Relaxed structures from a DFT study of F at the coincidence interface of Rh(111) with TiN(001)

They can include metastable forms and reference structures, such as a clean host or a free molecule. Learned potentials proposed many of the starting structures, and made any amorphous part.

A slab (FN44Rh96Ti44), relaxed in r2SCAN with the first 38 atoms held:
185
Lattice="-2.6874 9.3093 0 -10.7495 0 0 0 0 32.61" pbc="T T F"
N -4.193 0.887 12.735
N -5.904 3.469 12.844
N -7.606 6.022 12.847
N -11.761 6.814 12.827
N -0.064 0.025 12.911
Ti -2.164 0.435 12.9
Ti -6.222 1.343 12.895
N -8.317 1.757 12.895
N -1.761 2.547 12.899
Ti -3.831 2.932 12.887
Ti -7.936 3.831 12.899
N -10.029 4.297 12.882
N -3.457 5.067 12.876
Ti -5.543 5.539 12.877
Ti -9.648 6.369 12.945
Ti -3.11 7.27 12.93
N -5.158 7.612 12.86
Ti -7.256 8.15 12.896
N -9.307 8.539 12.862
Ti -10.439 2.173 12.973
Ti -1.404 4.754 12.988
Ti -11.348 8.917 12.976
Rh -7.676 2.021 15.012
Rh -2.211 2.111 14.989
Rh -6.253 4.283 15.011
Rh -3.568 4.478 14.965
Rh -7.611 6.613 14.961
Rh -4.902 6.829 14.988
Rh -8.946 8.991 14.985
Rh -3.489 9.085 15.049
Rh -9.053 4.38 15.123
Rh -4.891 2.052 15.178
Rh -2.175 6.724 15.238
Rh -6.227 9.084 15.172
Rh -10.323 6.718 15.317
Rh -10.283 2.064 15.375
Rh -11.627 4.394 15.357
Rh -11.631 9.037 15.354
N -2.106 0.466 6.51
N -6.268 1.318 6.505
N -10.417 2.161 6.524
N -3.818 3.008 6.507
N -7.977 3.856 6.516
N -1.376 4.698 6.519
N -5.529 5.545 6.509
N -9.686 6.393 6.515
N -3.085 7.236 6.518
N -7.241 8.084 6.502
N -11.396 8.932 6.517
Ti -0.032 0.046 6.689
Ti -4.185 0.891 6.657
Ti -8.344 1.738 6.686
Ti -1.737 2.585 6.685
Ti -5.9 3.433 6.671
Ti -10.052 4.276 6.686
Ti -3.448 5.12 6.681
Ti -7.612 5.971 6.677
Ti -11.761 6.815 6.679
Ti -5.159 7.658 6.674
Ti -9.324 8.509 6.676
N -4.187 0.891 8.623
N -5.896 3.43 8.644
N -5.164 7.662 8.65
N -0.032 0.045 8.668
Ti -2.11 0.463 8.67
Ti -6.264 1.319 8.665
N -8.343 1.737 8.664
Ti -10.416 2.161 8.694
N -1.741 2.583 8.665
Ti -3.819 3.006 8.666
Ti -7.976 3.855 8.678
N -10.052 4.276 8.664
Ti -1.374 4.699 8.682
N -3.451 5.123 8.662
Ti -5.529 5.547 8.669
N -7.609 5.969 8.653
Ti -9.687 6.393 8.678
N -11.759 6.815 8.655
Ti -3.084 7.235 8.68
Ti -7.24 8.087 8.661
N -9.321 8.508 8.651
Ti -11.398 8.932 8.684
Ti -4.185 0.886 10.699
Ti -5.901 3.45 10.719
Ti -7.619 5.996 10.734
Ti -5.155 7.638 10.73
Ti -9.326 8.521 10.732
Ti -0.032 0.041 10.761
N -2.105 0.458 10.8
N -6.27 1.323 10.792
Ti -8.345 1.738 10.752
N -10.416 2.158 10.836
Ti -1.737 2.578 10.755
N -3.817 3.003 10.791
N -7.976 3.858 10.808
Ti -10.054 4.28 10.768
N -1.373 4.693 10.83
Ti -3.437 5.102 10.754
N -5.529 5.545 10.794
N -9.684 6.399 10.814
Ti -11.759 6.814 10.769
N -3.085 7.234 10.817
N -7.243 8.088 10.789
N -11.397 8.936 10.826
Rh -6.305 1.254 17.312
Rh -3.594 1.29 17.346
Rh -7.642 3.592 17.305
Rh -4.935 3.611 17.323
Rh -6.278 5.913 17.262
Rh -3.609 5.965 17.315
Rh -7.637 8.233 17.295
Rh -4.934 8.284 17.343
Rh -0.928 1.276 17.403
Rh -2.279 3.615 17.377
Rh -8.959 5.929 17.389
Rh -8.949 1.286 17.491
Rh -10.298 3.606 17.502
Rh -11.652 5.929 17.502
Rh -13.006 8.255 17.452
Rh -10.294 8.271 17.464
Rh -4.936 0.497 19.514
Rh -6.279 2.831 19.521
Rh -3.607 2.834 19.541
Rh -7.608 5.152 19.528
Rh -4.94 5.158 19.504
Rh -6.28 7.473 19.511
Rh -10.322 0.499 19.602
Rh -7.608 0.502 19.606
Rh -2.263 0.5 19.55
Rh -8.949 2.831 19.614
Rh -0.925 2.831 19.597
Rh -10.299 5.156 19.622
Rh -2.277 5.159 19.584
Rh -11.654 7.484 19.618
Rh -8.948 7.478 19.573
Rh -3.617 7.484 19.564
Rh -4.938 2.046 21.759
Rh -2.263 2.042 21.757
Rh -10.313 2.058 21.788
Rh -7.612 2.053 21.781
Rh -11.661 4.377 21.787
Rh -8.954 4.382 21.783
Rh -6.276 4.373 21.758
Rh -3.604 4.374 21.761
Rh -10.3 6.716 21.794
Rh -7.614 6.703 21.762
Rh -4.947 6.709 21.753
Rh -2.254 6.707 21.773
Rh -11.647 9.042 21.796
Rh -8.953 9.033 21.77
Rh -6.29 9.032 21.75
Rh -3.606 9.033 21.778
Rh -3.594 1.27 23.934
Rh -0.912 1.282 23.941
Rh -4.939 3.598 23.945
Rh -11.657 5.934 23.945
Rh -6.278 5.925 23.943
Rh -3.601 5.928 23.929
Rh -13.001 8.259 23.941
Rh -7.62 8.252 23.944
Rh -8.965 1.282 23.959
Rh -6.276 1.269 23.951
Rh -10.307 3.609 23.954
Rh -7.616 3.604 23.957
Rh -2.255 3.629 23.986
Rh -8.958 5.932 23.957
Rh -10.328 8.249 24.004
Rh -4.92 8.242 23.987
Rh -10.313 0.533 26.095
Rh -7.613 0.509 26.113
Rh -4.933 0.497 26.104
Rh -2.259 0.505 26.096
Rh -8.959 2.831 26.11
Rh -6.28 2.816 26.11
Rh -3.602 2.808 26.099
Rh -0.904 2.823 26.101
Rh -10.285 5.142 26.098
Rh -4.962 5.135 26.093
Rh -2.253 5.115 26.113
Rh -7.619 5.152 26.112
Rh -11.622 7.502 26.121
Rh -8.952 7.48 26.115
Rh -6.292 7.477 26.106
Rh -3.629 7.501 26.114
F -2.259 6.703 27.677

A slab (FN44Rh95Ti44), relaxed in r2SCAN with the first 38 atoms held:
184
Lattice="-2.6874 9.3093 0 -10.7495 0 0 0 0 32.61" pbc="T T F"
N -4.193 0.887 12.735
N -5.904 3.469 12.844
N -7.606 6.022 12.847
N -11.761 6.814 12.827
N -0.064 0.025 12.911
Ti -2.164 0.435 12.9
Ti -6.222 1.343 12.895
N -8.317 1.757 12.895
N -1.761 2.547 12.899
Ti -3.831 2.932 12.887
Ti -7.936 3.831 12.899
N -10.029 4.297 12.882
N -3.457 5.067 12.876
Ti -5.543 5.539 12.877
Ti -9.648 6.369 12.945
Ti -3.11 7.27 12.93
N -5.158 7.612 12.86
Ti -7.256 8.15 12.896
N -9.307 8.539 12.862
Ti -10.439 2.173 12.973
Ti -1.404 4.754 12.988
Ti -11.348 8.917 12.976
Rh -7.676 2.021 15.012
Rh -2.211 2.111 14.989
Rh -6.253 4.283 15.011
Rh -3.568 4.478 14.965
Rh -7.611 6.613 14.961
Rh -4.902 6.829 14.988
Rh -8.946 8.991 14.985
Rh -3.489 9.085 15.049
Rh -9.053 4.38 15.123
Rh -4.891 2.052 15.178
Rh -2.175 6.724 15.238
Rh -6.227 9.084 15.172
Rh -10.323 6.718 15.317
Rh -10.283 2.064 15.375
Rh -11.627 4.394 15.357
Rh -11.631 9.037 15.354
F -4.183 0.895 4.547
Ti -4.185 0.891 6.367
N -2.091 0.463 6.545
N -6.283 1.322 6.54
N -10.418 2.161 6.53
N -3.816 3.026 6.54
N -7.979 3.856 6.522
N -1.376 4.701 6.526
N -5.529 5.545 6.517
N -9.685 6.391 6.522
N -3.083 7.237 6.524
N -7.243 8.066 6.535
N -11.395 8.933 6.524
Ti -0.024 0.041 6.691
Ti -8.351 1.744 6.689
Ti -1.745 2.578 6.682
Ti -5.892 3.42 6.669
Ti -10.057 4.275 6.686
Ti -3.449 5.132 6.683
Ti -7.611 5.959 6.678
Ti -11.756 6.816 6.68
Ti -5.167 7.672 6.672
Ti -9.317 8.516 6.673
N -4.187 0.892 8.594
N -5.896 3.43 8.641
N -5.164 7.663 8.647
N -9.319 8.508 8.648
N -0.036 0.049 8.668
Ti -2.138 0.469 8.667
Ti -6.235 1.312 8.662
N -8.338 1.733 8.664
Ti -10.42 2.16 8.695
N -1.743 2.584 8.662
Ti -3.825 2.973 8.661
Ti -7.977 3.847 8.677
N -10.054 4.274 8.664
Ti -1.378 4.704 8.681
N -3.453 5.12 8.661
Ti -5.529 5.547 8.667
N -7.607 5.973 8.652
Ti -9.684 6.389 8.677
N -11.758 6.818 8.656
Ti -3.083 7.244 8.679
Ti -7.235 8.12 8.656
Ti -11.394 8.933 8.685
Ti -4.185 0.886 10.722
Ti -5.899 3.445 10.716
Ti -7.617 5.989 10.732
Ti -5.158 7.642 10.727
Ti -9.325 8.523 10.729
Ti -0.03 0.038 10.761
N -2.109 0.46 10.798
N -6.266 1.321 10.79
Ti -8.348 1.742 10.751
N -10.418 2.157 10.838
Ti -1.738 2.576 10.751
N -3.817 3 10.79
N -7.975 3.858 10.809
Ti -10.055 4.281 10.769
N -1.374 4.692 10.83
Ti -3.439 5.108 10.751
N -5.529 5.545 10.794
N -9.683 6.399 10.814
Ti -11.759 6.813 10.77
N -3.086 7.235 10.818
N -7.244 8.091 10.787
N -11.396 8.937 10.828
Rh -6.304 1.259 17.305
Rh -3.59 1.296 17.341
Rh -7.639 3.599 17.305
Rh -4.932 3.615 17.317
Rh -6.276 5.922 17.265
Rh -3.607 5.969 17.312
Rh -7.633 8.239 17.297
Rh -4.929 8.289 17.335
Rh -0.926 1.282 17.401
Rh -2.279 3.621 17.373
Rh -8.955 5.93 17.394
Rh -13.004 8.261 17.449
Rh -8.945 1.29 17.486
Rh -10.295 3.61 17.499
Rh -11.65 5.933 17.499
Rh -10.291 8.275 17.459
Rh -4.933 0.505 19.52
Rh -2.263 0.514 19.547
Rh -6.274 2.835 19.515
Rh -3.605 2.838 19.539
Rh -7.6 5.156 19.534
Rh -4.936 5.163 19.495
Rh -6.277 7.487 19.515
Rh -10.32 0.509 19.596
Rh -7.601 0.509 19.596
Rh -8.944 2.838 19.607
Rh -0.925 2.835 19.587
Rh -10.299 5.16 19.622
Rh -2.277 5.164 19.579
Rh -11.65 7.492 19.612
Rh -8.942 7.483 19.565
Rh -3.614 7.491 19.556
Rh -6.272 4.382 21.748
Rh -4.938 6.708 21.747
Rh -6.28 9.033 21.743
Rh -10.31 2.068 21.78
Rh -7.607 2.064 21.774
Rh -4.932 2.055 21.755
Rh -2.262 2.059 21.759
Rh -11.655 4.39 21.772
Rh -8.95 4.386 21.784
Rh -3.603 4.38 21.755
Rh -10.302 6.719 21.788
Rh -7.61 6.709 21.766
Rh -2.251 6.713 21.77
Rh -8.953 9.04 21.764
Rh -3.599 9.04 21.764
Rh -11.651 9.051 21.786
Rh -8.962 1.292 23.95
Rh -6.258 1.286 23.95
Rh -0.919 1.293 23.936
Rh -10.312 3.623 23.944
Rh -7.603 3.613 23.947
Rh -11.653 5.94 23.941
Rh -8.956 5.938 23.949
Rh -6.27 5.929 23.933
Rh -3.594 5.915 23.933
Rh -13 8.268 23.939
Rh -10.299 8.275 23.947
Rh -7.611 8.267 23.935
Rh -4.94 8.262 23.928
Rh -3.591 1.312 23.975
Rh -4.904 3.585 23.98
Rh -2.275 3.596 23.978
Rh -10.312 0.513 26.094
Rh -7.618 0.498 26.102
Rh -4.936 0.479 26.075
Rh -2.236 0.49 26.062
Rh -8.961 2.841 26.101
Rh -6.298 2.834 26.082
Rh -0.879 2.835 26.069
Rh -10.311 5.182 26.093
Rh -7.617 5.161 26.099
Rh -4.943 5.165 26.069
Rh -2.238 5.188 26.066
Rh -11.657 7.49 26.093
Rh -8.957 7.501 26.102
Rh -6.268 7.48 26.092
Rh -3.596 7.49 26.09
